Relaxed structures: amorphous Si0.7Lu0.3O1.13N0.48 on 4H-SiC

The learned potential PET-MAD made the insulator by melting and quenching. DFT then relaxed each cell, the stacks only partly.

A periodic stack with two interfaces, and hydrogen caps where the channel is cut (C120H24Lu12N22O53Si148), relaxed in r2SCAN:
379
Lattice="9.2284 5.328 0 -9.2284 5.328 0 0 0 45.6413" pbc="T T T"
Si 4.544 2.647 0.009
Si -1.495 2.671 0.102
Si 0 5.311 0.094
Si 3.065 5.372 0.127
C 6.148 7.086 0.54
C -1.554 9.734 0.539
C 0.019 1.768 0.641
C -4.61 4.416 0.639
C -6.183 7.062 0.602
C -3.135 7.072 0.578
C -0.047 7.08 0.644
C 3.03 7.157 0.599
C 1.519 9.745 0.606
C -1.538 4.433 0.693
C 1.55 4.431 0.664
C 4.587 4.423 0.686
Si 0.011 1.772 2.518
Si -4.615 4.436 2.51
Si -1.541 4.443 2.546
Si 1.542 4.433 2.537
Si 4.613 4.43 2.541
Si -6.161 7.094 2.503
Si -3.087 7.099 2.488
Si -0.01 7.104 2.517
Si 3.063 7.126 2.511
Si 6.151 7.101 2.497
Si -1.54 9.757 2.468
Si 1.536 9.76 2.492
C -1.538 0.888 3.142
C 1.538 0.888 3.142
C -6.152 3.552 3.142
C -3.076 3.552 3.142
C 0 3.552 3.142
C 3.076 3.552 3.142
C 6.152 3.552 3.142
C -4.614 6.216 3.142
C -1.538 6.216 3.142
C 1.538 6.216 3.142
C 4.614 6.216 3.142
C 0 8.88 3.142
Si -1.538 0.888 5.036
Si 1.538 0.888 5.036
Si -6.152 3.552 5.036
Si -3.076 3.552 5.036
Si 0 3.552 5.036
Si 3.076 3.552 5.036
Si 6.152 3.552 5.036
Si -4.614 6.216 5.036
Si -1.538 6.216 5.036
Si 1.538 6.216 5.036
Si 4.614 6.216 5.036
Si 0 8.88 5.036
C -3.076 1.776 5.666
C 0 1.776 5.666
C 3.076 1.776 5.666
C -7.69 4.44 5.666
C -4.614 4.44 5.666
C -1.538 4.44 5.666
C 1.538 4.44 5.666
C 4.614 4.44 5.666
C 7.69 4.44 5.666
C -3.076 7.104 5.666
C 0 7.104 5.666
C 3.076 7.104 5.666
Si -3.076 1.776 7.554
Si 0 1.776 7.554
Si 3.076 1.776 7.554
Si -7.69 4.44 7.554
Si -4.614 4.44 7.554
Si -1.538 4.44 7.554
Si 1.538 4.44 7.554
Si 4.614 4.44 7.554
Si 7.69 4.44 7.554
Si -3.076 7.104 7.554
Si 0 7.104 7.554
Si 3.076 7.104 7.554
C 0 0 8.178
C -4.614 2.664 8.178
C -1.538 2.664 8.178
C 1.538 2.664 8.178
C 4.614 2.664 8.178
C -6.152 5.328 8.178
C -3.076 5.328 8.178
C 0 5.328 8.178
C 3.076 5.328 8.178
C 6.152 5.328 8.178
C -1.538 7.992 8.178
C 1.538 7.992 8.178
Si 0 0 10.071
Si -4.614 2.664 10.071
Si -1.538 2.664 10.071
Si 1.538 2.664 10.071
Si 4.614 2.664 10.071
Si -6.152 5.328 10.071
Si -3.076 5.328 10.071
Si 0 5.328 10.071
Si 3.076 5.328 10.071
Si 6.152 5.328 10.071
Si -1.538 7.992 10.071
Si 1.538 7.992 10.071
C -3.076 1.776 10.702
C 0 1.776 10.702
C 3.076 1.776 10.702
C -7.69 4.44 10.702
C -4.614 4.44 10.702
C -1.538 4.44 10.702
C 1.538 4.44 10.702
C 4.614 4.44 10.702
C 7.69 4.44 10.702
C -3.076 7.104 10.702
C 0 7.104 10.702
C 3.076 7.104 10.702
H -3.076 1.776 11.772
H 0 1.776 11.772
H 3.076 1.776 11.772
H -7.69 4.44 11.772
H -4.614 4.44 11.772
H -1.538 4.44 11.772
H 1.538 4.44 11.772
H 4.614 4.44 11.772
H 7.69 4.44 11.772
H -3.076 7.104 11.772
H 0 7.104 11.772
H 3.076 7.104 11.772
H -3.076 1.776 15.632
H 0 1.776 15.632
H 3.076 1.776 15.632
H -7.69 4.44 15.632
H -4.614 4.44 15.632
H -1.538 4.44 15.632
H 1.538 4.44 15.632
H 4.614 4.44 15.632
H 7.69 4.44 15.632
H -3.076 7.104 15.632
H 0 7.104 15.632
H 3.076 7.104 15.632
C -3.076 1.776 16.702
C 0 1.776 16.702
C 3.076 1.776 16.702
C -7.69 4.44 16.702
C -4.614 4.44 16.702
C -1.538 4.44 16.702
C 1.538 4.44 16.702
C 4.614 4.44 16.702
C 7.69 4.44 16.702
C -3.076 7.104 16.702
C 0 7.104 16.702
C 3.076 7.104 16.702
Si 0 0 17.333
Si -4.614 2.664 17.333
Si -1.538 2.664 17.333
Si 1.538 2.664 17.333
Si 4.614 2.664 17.333
Si -6.152 5.328 17.333
Si -3.076 5.328 17.333
Si 0 5.328 17.333
Si 3.076 5.328 17.333
Si 6.152 5.328 17.333
Si -1.538 7.992 17.333
Si 1.538 7.992 17.333
C 0 0 19.227
C -4.614 2.664 19.227
C -1.538 2.664 19.227
C 1.538 2.664 19.227
C 4.614 2.664 19.227
C -6.152 5.328 19.227
C -3.076 5.328 19.227
C 0 5.328 19.227
C 3.076 5.328 19.227
C 6.152 5.328 19.227
C -1.538 7.992 19.227
C 1.538 7.992 19.227
Si -3.076 1.776 19.85
Si 0 1.776 19.85
Si 3.076 1.776 19.85
Si -7.69 4.44 19.85
Si -4.614 4.44 19.85
Si -1.538 4.44 19.85
Si 1.538 4.44 19.85
Si 4.614 4.44 19.85
Si 7.69 4.44 19.85
Si -3.076 7.104 19.85
Si 0 7.104 19.85
Si 3.076 7.104 19.85
C -3.076 1.776 21.738
C 0 1.776 21.738
C 3.076 1.776 21.738
C -7.69 4.44 21.738
C -4.614 4.44 21.738
C -1.538 4.44 21.738
C 1.538 4.44 21.738
C 4.614 4.44 21.738
C 7.69 4.44 21.738
C -3.076 7.104 21.738
C 0 7.104 21.738
C 3.076 7.104 21.738
Si -1.538 0.888 22.369
Si 1.538 0.888 22.369
Si -6.152 3.552 22.369
Si -3.076 3.552 22.369
Si 0 3.552 22.369
Si 3.076 3.552 22.369
Si 6.152 3.552 22.369
Si -4.614 6.216 22.369
Si -1.538 6.216 22.369
Si 1.538 6.216 22.369
Si 4.614 6.216 22.369
Si 0 8.88 22.369
C -1.538 0.888 24.262
C 1.538 0.888 24.262
C -6.152 3.552 24.262
C -3.076 3.552 24.262
C 0 3.552 24.262
C 3.076 3.552 24.262
C 6.152 3.552 24.262
C -4.614 6.216 24.262
C -1.538 6.216 24.262
C 1.538 6.216 24.262
C 4.614 6.216 24.262
C 0 8.88 24.262
Si -3.077 1.781 24.889
Si 0.015 1.774 24.913
Si -4.611 4.441 24.917
Si -1.544 4.441 24.858
Si 1.539 4.439 24.867
Si 4.62 4.444 24.861
Si -6.156 7.099 24.889
Si -3.071 7.098 24.9
Si 0.004 7.112 24.865
Si 3.07 7.113 24.896
Si -1.532 9.766 24.894
Si -7.683 4.441 24.956
C -1.531 4.449 26.711
C 1.548 4.458 26.743
C 4.637 4.46 26.727
C 0.009 7.13 26.716
C -3.065 1.793 26.766
C 3.083 1.78 26.752
C -4.598 4.447 26.814
C -3.058 7.099 26.836
C 3.068 7.131 26.797
C -1.518 9.769 26.784
C 0.045 1.786 26.855
C -7.663 4.452 26.948
Si -1.524 2.683 27.335
Si 4.613 2.675 27.307
Si 0.005 5.359 27.297
Si 3.091 5.352 27.281
Si -4.607 2.678 27.449
Si 1.61 2.71 27.44
Si -3.059 5.302 27.425
Si 6.174 5.346 27.386
Si -1.504 7.995 27.407
Si -0.006 0.005 27.475
Si 1.514 7.965 27.483
Si -6.073 5.377 27.566
O 4.477 2.798 28.947
O -1.466 2.893 28.974
O 3.172 5.231 28.957
N -0.184 5.437 29.001
O 1.897 2.956 29.078
O -2.851 5.166 29.109
O 8.989 5.349 29.147
N 6.217 5.381 29.096
O -5.81 5.582 29.132
O 1.265 7.707 29.12
O -1.319 7.939 29.069
O 4.568 7.911 29.051
Si -1.423 4.407 29.572
Si 3.245 3.712 29.679
Si -0.1 6.991 29.762
Si 7.6 5.299 29.974
Lu 4.606 6.298 30.301
Lu -4.828 6.635 30.766
O -1.123 4.244 31.117
N 3.917 3.881 31.159
N -0.329 6.865 31.443
N 7.387 5.311 31.6
O -6.222 6.143 32.114
Si -0.733 5.399 32.223
O 2.299 7.711 32.342
O 4.74 6.54 32.446
O -3.568 7.437 32.574
Lu 5.293 4.304 32.773
Lu 0.454 8.531 32.862
Si -1.048 0.721 32.974
N -8.68 5.541 33.133
O -1.36 2.306 33.243
N -2.21 5.117 33.199
Si 3.323 6.826 33.177
Si -7.205 6.372 33.359
N 0.192 4.629 33.49
O 2.881 5.256 33.454
O 2.016 2.677 33.702
Si -2.856 6.569 33.75
Si -1.322 3.798 33.987
Si 1.745 4.242 34.076
O 7.217 5.172 34.06
O -1.551 7.515 34.19
O 3.497 7.578 34.64
O -6.424 5.744 34.707
N 0.788 8.004 35.031
O -3.822 6.439 35.069
O 5.256 4.322 35.255
N -1.593 3.596 35.61
Si 6.849 4.925 35.645
Si 2.307 8.028 35.626
Si -5.315 6.31 35.749
Si -0.78 7.68 35.671
N 2.161 4.439 35.8
O 0.579 1.983 36.274
Si 3.992 4.128 36.347
O -1.561 8.991 36.262
Si -1.081 2.239 36.497
N 3.464 2.441 36.51
N 7.085 6.249 36.622
O -0.916 6.436 36.666
Si 1.797 2.961 36.751
O -5.142 5.165 36.88
N 2.711 8.048 37.21
Lu -2.076 4.784 37.412
N 4.23 5.164 37.637
Si -5.37 3.839 37.793
Lu 2.221 5.793 37.814
O -3.837 3.292 37.903
O -1.115 2.955 37.972
O 1.526 3.587 38.235
Lu 5.776 6.578 38.482
O -5.797 4.328 39.289
O -0.962 5.173 39.531
O -0.628 7.826 39.584
Lu -0.008 3.112 39.765
O 1.467 6.089 39.812
O 7.263 4.838 40.034
O -2.101 2.165 40.131
Si -0.11 6.395 40.158
O 4.192 7.26 40.254
Si -5.344 3.531 40.631
Si -1.535 8.698 40.639
O 0.135 1.054 40.754
Si 7.752 6.176 40.898
O -2.716 7.765 41.136
Lu 2.604 6.4 41.629
N -4.221 4.355 41.681
O 0.143 6.588 41.822
O -6.361 6.919 41.753
O -0.405 3.701 41.886
N 2.672 8.702 41.861
O -0.434 9.038 41.871
N 3.49 4.325 41.985
Lu -7.845 5.347 42.336
O 7.084 6.319 42.314
Lu -2.575 3.032 42.377
Si 2.925 2.835 42.734
Lu -3.603 6.625 42.654
Si -5.362 3.981 42.991
Si -0.266 7.78 42.986
Si 0.087 3.655 43.41
Si 4.412 4.547 43.412
N 1.521 2.831 43.82
O -4.596 2.769 43.912
N 4.342 2.845 43.885
N -6.042 5.194 43.899
N -1.667 7.607 43.854
O 1.103 7.907 43.939
O -2.999 5.07 44.001
O 5.8 5.122 44.006
O -9.082 5.392 43.996
O -1.217 2.867 44.109
O 0.09 5.13 44.093
O 3.247 5.508 44.137
Si -1.601 7.908 45.527
Si -4.629 2.678 45.616
Si 1.556 2.658 45.619
Si -9.222 5.326 45.58
Si -6.15 5.272 45.586
Si -3.066 5.265 45.621
Si 6.116 5.27 45.626
Si 1.422 7.988 45.607

A periodic stack with two interfaces, and hydrogen caps where the channel is cut (C120H24Lu12N22O53Si148), relaxed in r2SCAN:
379
Lattice="9.2284 5.328 0 -9.2284 5.328 0 0 0 44.6825" pbc="T T T"
Si 4.56 2.632 0.042
Si -4.604 2.717 0.002
Si 0.027 5.327 0.025
Si -1.557 2.666 0.083
Si 1.574 2.77 0.127
Si -6.233 5.379 0.066
C -1.554 9.756 0.499
C 0.008 1.831 0.64
C -1.547 4.439 0.641
C 4.605 4.433 0.6
C -4.651 4.486 0.605
C -3.097 7.103 0.595
C -0.006 7.123 0.598
C 6.133 7.09 0.637
C 3.081 7.173 0.621
C 1.488 9.787 0.648
C 3.05 1.794 0.725
C 1.585 4.526 0.686
Si 0.002 1.787 2.533
Si -4.621 4.449 2.509
Si -1.539 4.437 2.523
Si 4.614 4.439 2.506
Si 1.552 4.461 2.54
Si -3.078 7.101 2.502
Si -0.001 7.11 2.495
Si 3.075 7.116 2.513
Si 6.145 7.096 2.52
Si -1.54 9.759 2.469
Si 1.524 9.768 2.525
Si 3.074 1.778 2.562
C -1.538 0.888 3.142
C 1.538 0.888 3.142
C -6.152 3.552 3.142
C -3.076 3.552 3.142
C 0 3.552 3.142
C 3.076 3.552 3.142
C 6.152 3.552 3.142
C -4.614 6.216 3.142
C -1.538 6.216 3.142
C 1.538 6.216 3.142
C 4.614 6.216 3.142
C 0 8.88 3.142
Si -1.538 0.888 5.036
Si 1.538 0.888 5.036
Si -6.152 3.552 5.036
Si -3.076 3.552 5.036
Si 0 3.552 5.036
Si 3.076 3.552 5.036
Si 6.152 3.552 5.036
Si -4.614 6.216 5.036
Si -1.538 6.216 5.036
Si 1.538 6.216 5.036
Si 4.614 6.216 5.036
Si 0 8.88 5.036
C -3.076 1.776 5.666
C 0 1.776 5.666
C 3.076 1.776 5.666
C -7.69 4.44 5.666
C -4.614 4.44 5.666
C -1.538 4.44 5.666
C 1.538 4.44 5.666
C 4.614 4.44 5.666
C 7.69 4.44 5.666
C -3.076 7.104 5.666
C 0 7.104 5.666
C 3.076 7.104 5.666
Si -3.076 1.776 7.554
Si 0 1.776 7.554
Si 3.076 1.776 7.554
Si -7.69 4.44 7.554
Si -4.614 4.44 7.554
Si -1.538 4.44 7.554
Si 1.538 4.44 7.554
Si 4.614 4.44 7.554
Si 7.69 4.44 7.554
Si -3.076 7.104 7.554
Si 0 7.104 7.554
Si 3.076 7.104 7.554
C 0 0 8.178
C -4.614 2.664 8.178
C -1.538 2.664 8.178
C 1.538 2.664 8.178
C 4.614 2.664 8.178
C -6.152 5.328 8.178
C -3.076 5.328 8.178
C 0 5.328 8.178
C 3.076 5.328 8.178
C 6.152 5.328 8.178
C -1.538 7.992 8.178
C 1.538 7.992 8.178
Si 0 0 10.071
Si -4.614 2.664 10.071
Si -1.538 2.664 10.071
Si 1.538 2.664 10.071
Si 4.614 2.664 10.071
Si -6.152 5.328 10.071
Si -3.076 5.328 10.071
Si 0 5.328 10.071
Si 3.076 5.328 10.071
Si 6.152 5.328 10.071
Si -1.538 7.992 10.071
Si 1.538 7.992 10.071
C -3.076 1.776 10.702
C 0 1.776 10.702
C 3.076 1.776 10.702
C -7.69 4.44 10.702
C -4.614 4.44 10.702
C -1.538 4.44 10.702
C 1.538 4.44 10.702
C 4.614 4.44 10.702
C 7.69 4.44 10.702
C -3.076 7.104 10.702
C 0 7.104 10.702
C 3.076 7.104 10.702
H -3.076 1.776 11.772
H 0 1.776 11.772
H 3.076 1.776 11.772
H -7.69 4.44 11.772
H -4.614 4.44 11.772
H -1.538 4.44 11.772
H 1.538 4.44 11.772
H 4.614 4.44 11.772
H 7.69 4.44 11.772
H -3.076 7.104 11.772
H 0 7.104 11.772
H 3.076 7.104 11.772
H -3.076 1.776 15.632
H 0 1.776 15.632
H 3.076 1.776 15.632
H -7.69 4.44 15.632
H -4.614 4.44 15.632
H -1.538 4.44 15.632
H 1.538 4.44 15.632
H 4.614 4.44 15.632
H 7.69 4.44 15.632
H -3.076 7.104 15.632
H 0 7.104 15.632
H 3.076 7.104 15.632
C -3.076 1.776 16.702
C 0 1.776 16.702
C 3.076 1.776 16.702
C -7.69 4.44 16.702
C -4.614 4.44 16.702
C -1.538 4.44 16.702
C 1.538 4.44 16.702
C 4.614 4.44 16.702
C 7.69 4.44 16.702
C -3.076 7.104 16.702
C 0 7.104 16.702
C 3.076 7.104 16.702
Si 0 0 17.333
Si -4.614 2.664 17.333
Si -1.538 2.664 17.333
Si 1.538 2.664 17.333
Si 4.614 2.664 17.333
Si -6.152 5.328 17.333
Si -3.076 5.328 17.333
Si 0 5.328 17.333
Si 3.076 5.328 17.333
Si 6.152 5.328 17.333
Si -1.538 7.992 17.333
Si 1.538 7.992 17.333
C 0 0 19.227
C -4.614 2.664 19.227
C -1.538 2.664 19.227
C 1.538 2.664 19.227
C 4.614 2.664 19.227
C -6.152 5.328 19.227
C -3.076 5.328 19.227
C 0 5.328 19.227
C 3.076 5.328 19.227
C 6.152 5.328 19.227
C -1.538 7.992 19.227
C 1.538 7.992 19.227
Si -3.076 1.776 19.85
Si 0 1.776 19.85
Si 3.076 1.776 19.85
Si -7.69 4.44 19.85
Si -4.614 4.44 19.85
Si -1.538 4.44 19.85
Si 1.538 4.44 19.85
Si 4.614 4.44 19.85
Si 7.69 4.44 19.85
Si -3.076 7.104 19.85
Si 0 7.104 19.85
Si 3.076 7.104 19.85
C -3.076 1.776 21.738
C 0 1.776 21.738
C 3.076 1.776 21.738
C -7.69 4.44 21.738
C -4.614 4.44 21.738
C -1.538 4.44 21.738
C 1.538 4.44 21.738
C 4.614 4.44 21.738
C 7.69 4.44 21.738
C -3.076 7.104 21.738
C 0 7.104 21.738
C 3.076 7.104 21.738
Si -1.538 0.888 22.369
Si 1.538 0.888 22.369
Si -6.152 3.552 22.369
Si -3.076 3.552 22.369
Si 0 3.552 22.369
Si 3.076 3.552 22.369
Si 6.152 3.552 22.369
Si -4.614 6.216 22.369
Si -1.538 6.216 22.369
Si 1.538 6.216 22.369
Si 4.614 6.216 22.369
Si 0 8.88 22.369
C -1.538 0.888 24.262
C 1.538 0.888 24.262
C -6.152 3.552 24.262
C -3.076 3.552 24.262
C 0 3.552 24.262
C 3.076 3.552 24.262
C 6.152 3.552 24.262
C -4.614 6.216 24.262
C -1.538 6.216 24.262
C 1.538 6.216 24.262
C 4.614 6.216 24.262
C 0 8.88 24.262
Si -0.01 1.77 24.897
Si 3.068 1.775 24.875
Si -4.614 4.427 24.899
Si -1.548 4.425 24.886
Si 4.618 4.438 24.867
Si 1.524 4.454 24.899
Si -3.071 7.099 24.851
Si 0.017 7.103 24.87
Si 3.086 7.094 24.925
Si 6.153 7.092 24.917
Si 1.547 9.749 24.927
Si -1.522 9.771 24.876
C 4.636 4.403 26.727
C -3.058 7.08 26.718
C 0.037 7.097 26.726
C -1.47 9.751 26.744
C -0.009 1.75 26.782
C 3.051 1.773 26.774
C -4.613 4.407 26.802
C -1.58 4.387 26.762
C 1.488 4.473 26.797
C 6.165 7.042 26.8
C 3.119 7.056 26.827
C 1.58 9.703 26.892
Si 1.476 2.695 27.33
Si -3.084 5.308 27.346
Si -4.596 7.972 27.279
Si -1.498 7.971 27.279
Si 6.198 5.241 27.373
Si -9.18 5.319 27.442
Si -6.123 5.316 27.39
Si 3.109 5.263 27.435
Si -0.127 5.361 27.383
Si -1.56 2.618 27.488
Si 1.588 7.862 27.503
Si 4.66 7.929 27.511
O -0.632 5.595 28.915
O -1.444 7.905 28.908
O 1.314 2.831 28.982
O 6.297 4.875 28.951
O -3.266 5.521 29.044
O -4.547 7.779 28.961
O -4.454 2.615 29.112
O -1.612 2.628 29.091
N 3.199 4.949 29.094
O -9.061 5.353 29.09
O -5.926 5.553 29.091
O 1.659 7.542 29.142
Si -4.566 6.286 29.677
Si 2.052 4.026 29.902
Si -1.38 6.541 30.084
Lu 4.816 4.241 30.373
Lu -1.11 9.522 30.365
Lu 1.608 1.086 30.583
O 1.086 5.119 30.572
Si 1.337 6.734 30.558
Lu -3.002 2.6 30.665
O 2.779 3.037 30.934
O -0.143 7.339 30.899
O -2.576 7.618 30.865
O -1.696 5.27 31.152
O 6.408 5.665 31.216
O -4.694 6.443 31.276
N -7.591 4.426 31.731
O -4.808 3.307 31.894
N 2.357 6.969 31.924
N 0.158 1.284 32.127
Si -3.569 7.371 32.188
Si 2.837 8.653 32.211
N 5.324 3.636 32.648
Si -1.926 5.046 32.749
Si 6.533 4.956 32.716
N -1.14 9.455 32.71
O -2.372 3.499 32.804
Si -8.815 5.092 32.802
O 1.836 4.449 33.102
Si 2.526 5.833 33.222
O -2.957 6.262 33.22
Lu 0.539 2.829 33.592
O -0.647 5.138 33.763
N 6.27 6.014 33.925
O 2.871 8.753 33.886
Lu -3.971 2.512 34.016
Si -0.865 8.857 34.379
N 3.477 6.179 34.519
N 0.504 9.991 34.499
O 2.138 1.81 34.553
N 0.263 7.507 34.699
Si 1.534 8.7 34.83
Lu 5.143 4.552 35.06
Si -0.297 5.929 35.214
O -2.176 8.749 35.285
O -0.304 2.825 35.583
O 4.383 2.621 35.697
Si -6.227 7.054 35.907
O -3.431 2.993 36.005
N 0.947 5.163 36.137
O -1.636 5.931 36.075
Si 0.886 3.505 36.348
O 2.222 8.491 36.315
N -5.447 5.532 36.415
Lu 2.764 6.333 36.586
Lu -3.458 6.665 36.66
O 5.005 5.841 36.879
N 2.123 2.704 37.096
Si -5.987 4.163 37.227
Si 5.509 7.359 37.225
N 4.093 8.034 38.009
O -2.544 2.036 38.442
O -6.951 4.627 38.447
O -3.025 5.756 38.63
O -4.725 7.666 38.748
O 2.731 5.796 38.822
Lu 2.671 3.52 39.053
Lu -1.541 4.312 39.202
Si 3.623 7.035 39.428
O 0.545 3.954 39.559
Si -4.07 6.512 39.638
Si -6.43 4.474 39.957
Si -2.865 1.761 40.05
O -5.143 5.413 40.208
N 4.91 6.256 40.369
N 3.004 8.178 40.492
O -1.601 0.942 40.722
N -2.839 3.308 40.693
O 0.574 7.224 40.831
O -1.281 5.546 40.903
O -3.303 7.099 40.95
N -7.819 4.62 40.957
O 2.175 1.764 41.218
N 3.459 4.109 41.177
Lu 0.868 5.244 41.231
Si 1.554 8.293 41.42
Si 4.534 5.317 41.814
Si -2.213 6.394 41.93
Si -7.757 5.825 42.074
Si 3.039 2.829 42.164
Si -3.085 3.577 42.298
Si 7.609 6.14 42.321
N 6.113 5.376 42.813
N -0.073 0.379 42.936
N -2.947 5.16 42.934
O -1.762 2.495 43.027
O -1.655 7.576 42.951
O 1.624 8.13 43.049
O -4.354 2.867 43.054
O 0.101 5.218 43.136
O 3.459 5.72 43.068
O -4.881 7.831 43.101
O 1.772 3 43.206
O -6.552 5.548 43.156
Si 6.103 5.311 44.603
Si -1.557 7.918 44.573
Si -0.009 0.061 44.676
Si -3.083 5.326 44.664
Si 3.13 5.425 44.673
Si 1.529 8.029 44.667
